Relaxed point defects in B3NNa (P-3m1)

Each is one defect in a periodic cell, named by the atoms that it adds and removes. Nearby atoms may have rearranged, and its site needn't be the most stable one. Unless it was free, the lattice is the bulk crystal's, which may come from another functional.

One N vacancy (B72N23Na24), relaxed in r2SCAN:
119
Lattice="8.4417 0 -5.9935 -4.2208 7.3107 -5.9935 4.2208 7.3107 5.9935" pbc="T T T"
Na 4.221 9.748 -8.251
Na 2.117 6.069 -8.199
Na 6.33 6.089 -8.216
N 4.252 4.854 -7.266
N 2.123 8.522 -7.277
N 6.331 8.544 -7.277
B 6.35 2.632 -6.73
B 2.997 4.142 -6.699
B 5.493 4.136 -6.71
B 7.225 4.147 -6.729
B 0.007 6.303 -6.715
B 4.239 6.298 -6.704
B -0.859 7.808 -6.727
B 0.877 7.81 -6.717
B 3.365 7.803 -6.709
B 5.099 7.813 -6.706
B 7.571 7.82 -6.717
B 2.107 9.954 -6.706
B 6.333 9.979 -6.709
B 5.457 11.475 -6.706
B 7.199 11.489 -6.704
B 8.443 1.153 -5.339
B 3.004 3.147 -5.26
B 5.514 3.13 -5.261
B 7.329 3.077 -5.339
B 6.373 4.623 -5.263
B 2.124 4.652 -5.26
B -0.867 6.816 -5.282
B 0.873 6.81 -5.273
B 3.363 6.803 -5.264
B 5.105 6.791 -5.265
B 7.575 6.808 -5.282
B -3.358 6.866 -5.261
B -0.002 8.312 -5.282
B 4.234 8.307 -5.261
B 8.439 8.317 -5.273
B 1.218 10.46 -5.265
B 2.967 10.457 -5.261
B 5.462 10.479 -5.261
B 7.2 10.477 -5.264
B 6.339 11.992 -5.265
B 7.583 14.174 -5.263
N 4.264 2.427 -4.699
N -2.123 6.134 -4.699
N 2.115 6.091 -4.698
N 6.356 6.059 -4.702
N -0.041 9.742 -4.702
N 4.221 9.748 -4.699
N 8.44 9.752 -4.698
N 6.347 13.441 -4.702
Na 0.015 4.887 -3.78
Na 4.24 4.864 -3.766
Na 2.116 8.523 -3.766
Na 6.334 8.537 -3.766
Na 4.213 12.183 -3.766
Na 8.441 12.206 -3.766
Na 6.26 1.168 -3.738
Na 8.434 4.96 -3.738
Na -2.031 8.493 -3.738
Na 0 2.437 -2.263
Na 4.218 2.44 -2.223
Na 2.118 6.104 -2.231
Na 6.308 6.098 -2.205
Na 10.556 6.093 -2.223
Na 4.221 9.748 -2.209
Na 8.428 9.749 -2.231
Na 0.016 9.765 -2.205
Na 2.117 13.39 -2.231
N 2.116 1.218 -1.31
N -0.002 4.879 -1.31
N 4.188 4.857 -1.272
N 8.429 4.866 -1.283
N 2.109 8.545 -1.282
N 6.319 8.52 -1.282
N 10.549 8.525 -1.31
N 0.002 12.221 -1.272
N 4.235 12.178 -1.282
B 0.877 0.528 -0.736
B 2.09 2.636 -0.735
B 2.946 4.141 -0.717
B 5.445 4.146 -0.711
B 1.215 4.151 -0.736
B 7.186 4.15 -0.715
B -0.001 6.318 -0.734
B 4.199 6.299 -0.705
B 8.436 6.302 -0.723
B 0.869 7.821 -0.722
B 3.34 7.813 -0.705
B 5.075 7.803 -0.706
B 7.565 7.808 -0.722
B 9.302 7.806 -0.734
B 11.79 7.839 -0.735
B 2.11 9.98 -0.706
B 6.337 9.952 -0.705
B 1.246 11.491 -0.705
B 2.986 11.478 -0.705
B 5.477 11.46 -0.706
B 0.003 13.655 -0.717
B 1.111 3.08 0.654
B 2.928 3.135 0.731
B 2.064 4.625 0.732
B 6.32 4.652 0.73
B 0.862 6.807 0.711
B 3.334 6.791 0.734
B 5.077 6.8 0.733
B 7.572 6.805 0.72
B 9.31 6.812 0.711
B 4.206 8.307 0.737
B 8.447 8.309 0.711
B 1.24 10.479 0.733
B 2.98 10.481 0.737
B 5.476 10.456 0.737
B 2.103 11.994 0.734
N 2.08 6.06 1.294
N 6.328 6.088 1.295
N 4.221 9.748 1.301
Na 4.203 4.863 2.228
Na 2.091 8.535 2.213
Na 6.335 8.509 2.213
